Relaxed structures from a DFT study of the asymmetric 26.5° grain boundary (7 -12 4)/(-13 -6 2) (Σ19) in L12 Al3Sc

They can include metastable forms and reference structures, such as a clean host or a free molecule. Learned potentials proposed many of the starting structures, and made any amorphous part.

A form of the boundary (333 Al and 111 Sc atoms), relaxed in r2SCAN:
444
Lattice="12.923 0 0.0056 1.2923 18.6826 0.0046 6.3201 -2.108 32.4086" pbc="T T T"
Al 0 0 0
Al 6.461 0 0.006
Al 9.679 6.925 0.146
Sc 3.228 6.919 0.153
Al 6.478 13.859 0.303
Al 12.929 13.857 0.276
Sc 8.395 2.102 0.44
Al 1.935 2.111 0.465
Al 5.177 9.023 0.581
Al 11.619 9.025 0.572
Al 8.398 15.948 0.707
Sc 1.951 15.951 0.698
Al 10.319 4.197 0.849
Al 3.873 4.206 0.898
Sc 7.112 11.134 1.016
Al 13.582 11.137 1.003
Al 10.327 18.048 1.116
Al 3.882 18.06 1.157
Al 5.807 6.291 1.285
Sc 12.268 6.296 1.259
Al 2.597 13.234 1.44
Al 9.05 13.227 1.438
Sc 4.523 1.488 1.592
Al 10.98 1.492 1.578
Al 1.303 8.406 1.677
Al 7.757 8.399 1.699
Sc 10.981 15.322 1.819
Al 4.534 15.33 1.864
Al 6.453 3.579 2.03
Al 12.926 3.58 2.018
Sc 3.255 10.505 2.141
Al 9.702 10.508 2.13
Al 12.92 17.417 2.241
Al 6.451 17.43 2.281
Sc 8.381 5.669 2.41
Al 1.94 5.664 2.451
Al 11.64 12.604 2.543
Al 5.184 12.609 2.598
Sc 0.638 0.849 2.709
Al 7.09 0.867 2.715
Al 3.883 7.76 2.833
Al 10.346 7.755 2.847
Sc 7.107 14.701 3.018
Al 13.583 14.7 2.966
Al 2.567 2.967 3.187
Al 9.022 2.953 3.173
Sc 12.298 9.881 3.247
Al 5.839 9.898 3.268
Al 2.596 16.799 3.38
Al 9.028 16.8 3.382
Al 10.963 4.979 3.503
Sc 4.512 5.055 3.637
Al 7.757 11.988 3.724
Al 14.259 11.979 3.7
Sc 9.66 0.208 3.775
Al 3.215 0.269 3.858
Al 12.992 7.164 3.887
Al 6.462 7.144 3.957
Sc 3.248 14.092 4.149
Al 9.701 14.074 4.138
Al 5.144 2.347 4.315
Al 11.617 2.327 4.276
Al 1.981 9.223 4.371
Sc 8.403 9.27 4.383
Al 11.606 16.144 4.49
Al 5.16 16.18 4.556
Al 7.115 4.442 4.753
Sc 13.546 4.459 4.8
Al 10.36 11.368 4.832
Al 3.937 11.369 4.89
Al 13.533 18.256 4.901
Sc 7.085 18.297 4.966
Al 8.989 6.518 5.124
Al 2.614 6.521 5.194
Sc 12.307 13.444 5.207
Al 1.248 1.739 5.431
Al 5.788 13.466 5.397
Al 7.747 1.735 5.494
Sc 4.584 8.613 5.466
Al 10.958 8.691 5.505
Al 14.229 15.539 5.647
Al 7.756 15.548 5.716
Al 11.496 6.123 5.802
Al 12.959 10.72 5.883
Sc 9.742 3.839 6.003
Al 6.491 10.738 6.015
Al 9.658 17.645 6.032
Sc 3.179 17.667 6.025
Al 3.173 3.838 6.092
Al 10.279 1.021 6.373
Al 5.144 5.95 6.449
Sc 8.439 12.847 6.419
Al 14.957 12.849 6.467
Al 3.784 1.158 6.613
Al 7.164 7.979 6.604
Sc 13.533 7.98 6.577
Sc 5.797 3.241 6.983
Al 2.736 9.95 7.009
Al 10.396 14.831 7.035
Al 3.803 14.951 7.097
Al 5.749 17.014 7.143
Sc 12.205 16.971 7.097
Al 9.077 10.089 7.169
Al 7.692 5.394 7.542
Al 12.803 0.363 7.587
Al 6.372 0.554 7.639
Al 12.147 4.592 7.627
Al 11.085 12.172 7.566
Al 14.558 5.507 7.716
Sc 4.529 12.108 7.839
Al 13.045 14.308 7.842
Sc 9.939 7.219 7.874
Al 11.593 9.54 8.042
Al 3.412 7.374 8.056
Al 6.444 14.388 8.08
Al 5.309 9.269 8.189
Sc 14.357 2.679 8.26
Sc 8.406 16.507 8.303
Al 14.78 16.507 8.43
Al 9.063 -0.034 8.502
Al 11.152 2.289 8.486
Sc 13.818 11.208 8.492
Al 2.491 -0.222 8.645
Al 7.342 11.618 8.645
Sc 8.014 2.778 8.955
Al 7.326 7.915 9.213
Al 13.593 8.273 9.339
Sc 3.855 4.464 9.351
Al 10.213 4.553 9.493
Al 8.921 13.841 9.519
Al 6.023 17.638 9.673
Al 12.572 18.024 9.691
Al 3.111 9.669 9.767
Al 9.579 9.323 9.915
Al 12.556 13.003 9.939
Sc 15.334 14.114 9.901
Al 6.509 5.294 10.097
Al 7.067 0.243 10.212
Al 13.499 0.635 10.233
Sc 12.846 5.583 10.192
Sc 11.389 15.474 10.369
Al 3.222 1.675 10.454
Al 5.755 10.603 10.465
Al 5.186 15.1 10.52
Al 12.063 10.472 10.573
Al 9.789 1.535 10.721
Al 15.422 6.649 10.717
Sc 8.984 6.616 10.938
Al 5.792 2.727 10.98
Al 12.273 2.845 11.103
Sc 5.095 7.79 11.124
Al 8.311 11.55 11.068
Al 14.702 11.646 11.126
Al 14.148 16.445 11.167
Al 11.531 7.836 11.341
Sc 7.779 16.298 11.276
Al 14.817 3.926 11.532
Al 4.413 12.676 11.512
Al 10.698 12.766 11.642
Sc 3.863 17.597 11.593
Al 8.369 3.919 11.679
Al 10.29 17.66 11.735
Al 7.637 8.947 11.964
Sc 14.147 8.972 11.999
Al 6.97 13.747 12.125
Al 5.123 0.096 12.218
Al 4.48 5.118 12.173
Al 13.457 13.97 12.219
Sc 11.623 0.127 12.342
Al 10.959 5.13 12.312
Al 3.793 10.11 12.546
Al 16.101 14.999 12.644
Al 14.215 1.326 12.75
Sc 10.213 10.087 12.654
Sc 7.708 1.316 12.762
Al 9.665 15.021 12.782
Al 6.998 6.277 12.882
Al 13.529 6.298 12.889
Sc 3.846 2.472 13.23
Sc 6.355 11.212 13.22
Al 12.811 11.271 13.182
Al 10.328 2.488 13.329
Al 5.744 16.146 13.26
Al 12.191 16.188 13.269
Al 16.112 7.445 13.419
Al 9.624 7.451 13.545
Al 6.4 3.649 13.808
Al 8.935 12.387 13.79
Sc 15.408 12.414 13.753
Al 8.341 17.346 13.846
Al 14.84 17.329 13.799
Sc 12.907 3.655 13.855
Al 5.708 8.587 14.046
Al 12.216 8.613 14.109
Al 3.183 -0.171 14.326
Al 5.078 13.546 14.264
Sc 11.54 13.564 14.346
Al 9.627 -0.165 14.382
Sc 8.99 4.793 14.405
Al 15.47 4.809 14.368
Al 8.301 9.759 14.715
Al 14.793 9.777 14.699
Sc 7.659 14.71 14.849
Al 5.75 1.003 14.883
Al 12.263 1.02 14.921
Al 14.144 14.732 14.861
Sc 5.095 5.957 15.001
Al 11.59 5.965 15.024
Al 4.427 10.933 15.294
Al 10.905 10.938 15.314
Al 8.345 2.166 15.434
Al 14.839 2.181 15.429
Al 10.265 15.886 15.405
Sc 16.725 15.871 15.386
Al 7.674 7.117 15.615
Sc 14.184 7.129 15.617
Al 7.004 12.088 15.881
Al 13.492 12.092 15.88
Al 6.375 17.045 15.941
Sc 12.873 17.053 15.939
Al 4.479 3.323 15.975
Al 10.951 3.334 15.985
Al 3.813 8.291 16.208
Sc 10.275 8.291 16.213
Al 9.584 13.24 16.433
Al 16.057 13.251 16.443
Sc 7.662 -0.478 16.48
Al 14.161 -0.471 16.478
Al 7.043 4.483 16.539
Al 13.531 4.486 16.537
Sc 6.351 9.446 16.802
Al 12.861 9.458 16.804
Sc 3.81 0.703 17.033
Al 10.271 0.688 17.013
Al 5.696 14.394 16.99
Al 12.19 14.409 16.984
Al 9.631 5.637 17.105
Al 16.108 5.641 17.125
Al 8.946 10.609 17.395
Sc 15.441 10.617 17.418
Al 8.272 15.554 17.498
Al 14.786 15.572 17.535
Al 6.392 1.843 17.558
Sc 12.877 1.865 17.57
Al 5.743 6.798 17.72
Al 12.234 6.816 17.704
Sc 11.545 11.781 18.014
Al 10.909 16.739 18.037
Sc 8.996 3.01 18.072
Al 5.065 11.766 18.05
Al 17.352 16.746 18.092
Al 15.457 3.028 18.154
Al 8.319 7.962 18.31
Al 14.827 7.987 18.373
Al 5.696 -0.755 18.62
Al 12.195 -0.771 18.573
Al 11.601 4.187 18.629
Sc 7.628 12.919 18.564
Al 14.135 12.925 18.61
Sc 5.127 4.161 18.666
Al 10.912 9.124 18.874
Al 4.424 9.13 19
Al 8.344 0.387 19.15
Al 10.208 14.087 19.09
Al 14.791 0.428 19.158
Al 7.725 5.303 19.237
Sc 14.181 5.362 19.199
Sc 16.689 14.103 19.189
Al 7.007 10.276 19.53
Al 13.537 10.297 19.537
Al 10.87 1.553 19.637
Al 6.32 15.249 19.669
Sc 12.827 15.258 19.657
Al 4.434 1.575 19.775
Sc 10.322 6.488 19.765
Al 16.742 6.465 19.873
Al 9.576 11.444 20.107
Sc 8.913 16.447 20.077
Al 7.078 2.605 20.2
Al 16.055 11.457 20.246
Al 15.412 16.479 20.201
Al 13.566 2.828 20.294
Sc 6.389 7.603 20.42
Al 12.898 7.627 20.455
Al 10.245 -1.085 20.683
Al 12.167 12.656 20.74
Sc 16.672 -1.023 20.826
Al 9.838 3.808 20.777
Al 16.123 3.899 20.907
Al 5.718 12.648 20.887
Sc 12.756 0.277 21.143
Al 9.004 8.738 21.078
Al 6.387 0.129 21.252
Al 5.833 4.929 21.293
Sc 15.44 8.785 21.295
Al 8.262 13.73 21.316
Al 12.225 5.025 21.351
Al 14.744 13.847 21.439
Sc 11.552 9.958 21.481
Al 5.113 9.926 21.702
Al 10.746 15.04 21.698
Al 8.472 6.103 21.845
Al 15.35 1.475 21.898
Sc 9.147 1.1 22.05
Al 14.78 5.972 21.954
Al 17.314 14.9 21.965
Sc 7.689 10.991 22.227
Al 7.036 15.939 22.186
Al 13.468 16.332 22.207
Al 14.026 11.281 22.322
Sc 5.201 2.46 22.518
Al 7.98 3.571 22.48
Al 10.956 7.252 22.503
Al 7.964 -1.449 22.728
Al 14.512 -1.064 22.746
Al 17.425 6.905 22.652
Al 11.615 2.734 22.899
Al 10.322 12.021 22.926
Al 6.942 8.302 23.08
Sc 16.68 12.11 23.068
Al 13.209 8.659 23.206
Sc 12.521 13.796 23.463
Al 13.193 4.957 23.774
Al 18.045 16.797 23.774
Sc 6.718 5.366 23.927
Al 9.383 14.285 23.933
Al 11.472 16.608 23.917
Al 5.755 0.068 23.989
Sc 12.13 0.067 24.116
Al 15.226 7.305 24.23
Sc 6.179 13.896 24.158
Al 14.091 2.187 24.339
Al 8.942 7.034 24.376
Al 17.124 9.2 24.363
Sc 10.597 9.355 24.545
Al 7.491 2.266 24.577
Sc 16.006 4.466 24.58
Al 5.978 11.068 24.702
Al 8.388 11.983 24.792
Al 14.163 16.02 24.78
Al 7.732 16.211 24.832
Al 9.45 4.402 24.853
Al 12.844 11.18 24.877
Sc 8.331 -0.396 25.322
Al 14.786 -0.44 25.276
Al 16.732 1.623 25.322
Al 11.458 6.486 25.25
Al 10.14 1.743 25.384
Al 17.8 6.625 25.41
Sc 14.738 13.333 25.436
Sc 7.002 8.594 25.841
Al 13.371 8.596 25.815
Al 16.751 15.416 25.806
Al 5.578 3.725 25.952
Sc 12.097 3.728 26
Al 15.391 10.624 25.97
Al 10.256 15.554 26.046
Al 17.362 12.737 26.327
Al 10.877 -1.07 26.387
Sc 17.356 -1.092 26.394
Al 14.045 5.836 26.404
Sc 10.794 12.736 26.416
Al 7.577 5.855 26.536
Al 9.039 10.452 26.617
Al 12.779 1.027 26.703
Al 6.307 1.035 26.771
Al 9.578 7.883 26.914
Al 12.788 14.839 26.925
Al 14.747 3.108 27.022
Sc 15.951 7.962 26.953
Al 19.288 14.835 26.988
Sc 8.228 3.131 27.212
Al 17.921 10.053 27.225
Al 11.547 10.056 27.295
Al 7.002 -1.681 27.517
Sc 13.45 -1.722 27.453
Al 16.599 5.205 27.528
Al 10.175 5.206 27.587
Sc 6.99 12.115 27.619
Al 13.421 12.132 27.666
Al 8.929 0.43 27.929
Al 15.375 0.394 27.862
Sc 12.133 7.305 28.036
Al 18.554 7.352 28.048
Al 8.918 14.247 28.143
Al 15.392 14.227 28.104
Al 10.834 2.501 28.281
Sc 17.288 2.482 28.27
Al 7.543 9.411 28.531
Al 14.073 9.431 28.462
Al 17.32 16.305 28.561
Sc 10.876 16.366 28.644
Al 6.276 4.595 28.719
Al 12.779 4.586 28.695
Sc 16.024 11.52 28.782
Al 9.573 11.595 28.916
Al 11.507 -0.225 29.037
Al 17.94 -0.224 29.038
Sc 8.238 6.694 29.172
Al 14.697 6.677 29.151
Al 11.514 13.621 29.246
Al 17.968 13.607 29.232
Sc 13.429 1.873 29.401
Al 6.952 1.875 29.453
Al 10.189 8.819 29.572
Al 16.652 8.814 29.586
Al 13.446 15.708 29.704
Sc 19.898 15.726 29.71
Al 15.352 3.965 29.821
Al 8.896 3.971 29.875
Sc 12.154 10.905 30.008
Al 18.595 10.91 29.968
Al 14.084 -0.855 30.138
Al 7.615 -0.843 30.178
Al 10.833 6.066 30.289
Sc 17.28 6.069 30.278
Al 7.609 12.994 30.401
Al 14.082 12.995 30.389
Al 16.002 1.244 30.554
Sc 9.555 1.252 30.6
Al 12.778 8.175 30.719
Al 19.232 8.169 30.742
Al 9.555 15.083 30.841
Sc 16.012 15.087 30.827
Al 11.486 3.347 30.981
Al 17.939 3.341 30.978
Al 14.729 10.284 31.133
Sc 8.267 10.279 31.16
Al 10.208 -1.474 31.303
Al 16.654 -1.485 31.262
Al 6.953 5.437 31.415
Sc 13.423 5.44 31.403
Al 16.662 12.368 31.52
Al 10.216 12.377 31.57
Al 12.138 0.627 31.712
Sc 18.585 0.624 31.721
Al 8.916 7.549 31.847
Al 15.359 7.552 31.838
Sc 12.14 14.473 31.979
Al 18.6 14.463 31.954
Al 7.606 2.717 32.143
Al 14.057 2.715 32.116
Al 10.856 9.65 32.273
Sc 17.308 9.656 32.266
